Relaxed structures: Fm-3m Co2FeAl(111) on R-3m CdCl2(0001)

1 cell of Co2FeAl(111) on 1 of CdCl2(0001), with [1-10] along [1-210]; the film is strained by −3.8% and −3.8% in the plane and +4.2% along its normal. The learned potential PET-MAD placed the film on the substrate, for up to three pairs of terminations. DFT then relaxed up to 6 Å on each side of the interface, with the rest of the substrate held and the rest of the film rigid, and the same atoms of each slab alone.

The interface (4 Al, 4 Cd, 8 Cl, 8 Co and 4 Fe atoms), relaxed in r2SCAN+rVV10:
28
Lattice="3.8401 0 0 -1.9201 3.3256 0 0 0 50.4" pbc="T T F"
Cl 1.917 1.107 7.495
Cd 1.918 3.325 8.938
Cl -0.002 2.217 10.374
Cl 0 0 13.336
Cd 0 2.217 14.775
Cl 1.92 1.109 16.215
Cl 0 2.217 19.128
Cd 1.92 1.109 20.567
Cl 0 0 22.007
Cl 1.955 1.161 24.927
Cd 0.037 0.054 26.335
Cl 0.04 2.276 27.853
Fe 0.051 2.31 30.312
Co 0.053 0.092 31.077
Al 1.974 1.201 31.884
Co 0.053 2.311 32.725
Fe 0.054 0.093 33.589
Co 1.974 1.203 34.393
Al 0.054 2.311 35.245
Co 0.053 0.095 36.064
Fe 1.974 1.203 36.912
Co 0.054 2.312 37.761
Al 0.053 0.095 38.609
Co 1.974 1.203 39.458
Fe 0.054 2.312 40.306
Co 0.053 0.095 41.154
Al 1.974 1.203 42.003
Co 0.054 2.312 42.851

The strained slab of Fm-3m Co2FeAl(111) alone (4 Al, 8 Co and 4 Fe atoms), relaxed in r2SCAN+rVV10:
16
Lattice="3.8401 0 0 -1.9201 3.3256 0 0 0 25.92" pbc="T T F"
Fe 0.055 2.319 6.795
Co 0.057 0.101 7.548
Al 1.977 1.209 8.358
Co 0.057 2.318 9.204
Fe 0.057 0.101 10.063
Co 1.977 1.209 10.864
Al 0.057 2.318 11.723
Co 0.056 0.101 12.536
Fe 1.977 1.21 13.384
Co 0.057 2.318 14.233
Al 0.056 0.101 15.081
Co 1.977 1.21 15.929
Fe 0.057 2.318 16.778
Co 0.056 0.101 17.626
Al 1.977 1.21 18.475
Co 0.057 2.318 19.323

The interface (4 Al, 4 Cd, 8 Cl, 8 Co and 4 Fe atoms), relaxed in r2SCAN+rVV10:
28
Lattice="3.8401 0 0 -1.9201 3.3256 0 0 0 50.4" pbc="T T F"
Cl 1.917 1.107 7.54
Cd 1.918 3.325 8.983
Cl -0.002 2.217 10.418
Cl 0 0 13.38
Cd 0 2.217 14.82
Cl 1.92 1.109 16.259
Cl 0 2.217 19.172
Cd 1.92 1.109 20.612
Cl 0 0 22.051
Cl 1.914 1.141 24.958
Cd -0.005 0.033 26.368
Cl -0.004 2.254 27.938
Co 0.002 2.297 30.263
Fe 1.92 1.19 31.178
Co -0.001 0.081 31.897
Al 0.001 2.298 32.758
Co 1.92 1.19 33.62
Fe 0 0.082 34.436
Co 0.001 2.299 35.256
Al 1.921 1.19 36.09
Co 0.001 0.081 36.939
Fe 0.001 2.299 37.787
Co 1.921 1.19 38.636
Al 0.001 0.081 39.484
Co 0.001 2.299 40.332
Fe 1.921 1.19 41.181
Co 0.001 0.081 42.029
Al 0.001 2.299 42.877

The strained slab of Fm-3m Co2FeAl(111) alone (4 Al, 8 Co and 4 Fe atoms), relaxed in r2SCAN+rVV10:
16
Lattice="3.8401 0 0 -1.9201 3.3256 0 0 0 25.92" pbc="T T F"
Co 0 2.311 6.742
Fe 1.92 1.203 7.623
Co -0.001 0.095 8.3
Al 0 2.311 9.206
Co 1.92 1.203 10.047
Fe -0.001 0.095 10.882
Co -0.001 2.312 11.694
Al 1.92 1.203 12.536
Co 0 0.095 13.384
Fe 0 2.312 14.233
Co 1.92 1.203 15.081
Al 0 0.095 15.929
Co 0 2.312 16.778
Fe 1.92 1.203 17.626
Co 0 0.095 18.475
Al 0 2.312 19.323

The interface (4 Al, 4 Cd, 8 Cl, 8 Co and 4 Fe atoms), relaxed in r2SCAN+rVV10:
28
Lattice="3.8401 0 0 -1.9201 3.3256 0 0 0 50.4" pbc="T T F"
Cl 1.917 1.107 7.405
Cd 1.918 3.325 8.848
Cl -0.002 2.217 10.284
Cl 0 0 13.245
Cd 0 2.217 14.685
Cl 1.92 1.109 16.124
Cl 0 2.217 19.037
Cd 1.92 1.109 20.477
Cl 0 0 21.916
Cl 1.921 1.127 24.797
Cd 0.002 0.02 26.204
Cl 0.003 2.238 27.687
Al 0.007 2.256 30.47
Co 1.928 1.147 31.36
Fe 0.006 0.039 31.944
Co 0.007 2.256 32.924
Al 1.928 1.147 33.739
Co 0.008 0.039 34.561
Fe 0.008 2.256 35.375
Co 1.928 1.148 36.2
Al 0.008 0.039 37.049
Co 0.008 2.256 37.897
Fe 1.928 1.148 38.745
Co 0.008 0.039 39.594
Al 0.008 2.256 40.442
Co 1.928 1.148 41.291
Fe 0.008 0.039 42.139
Co 0.008 2.256 42.987

The strained slab of Fm-3m Co2FeAl(111) alone (4 Al, 8 Co and 4 Fe atoms), relaxed in r2SCAN+rVV10:
16
Lattice="3.8401 0 0 -1.9201 3.3256 0 0 0 25.92" pbc="T T F"
Al 0.007 2.262 6.795
Co 1.929 1.152 7.68
Fe 0.007 0.045 8.284
Co 0.008 2.261 9.25
Al 1.928 1.152 10.07
Co 0.009 0.044 10.895
Fe 0.008 2.261 11.71
Co 1.929 1.152 12.536
Al 0.009 0.044 13.384
Co 0.008 2.261 14.233
Fe 1.929 1.152 15.081
Co 0.009 0.044 15.929
Al 0.008 2.261 16.778
Co 1.929 1.152 17.626
Fe 0.009 0.044 18.475
Co 0.008 2.261 19.323
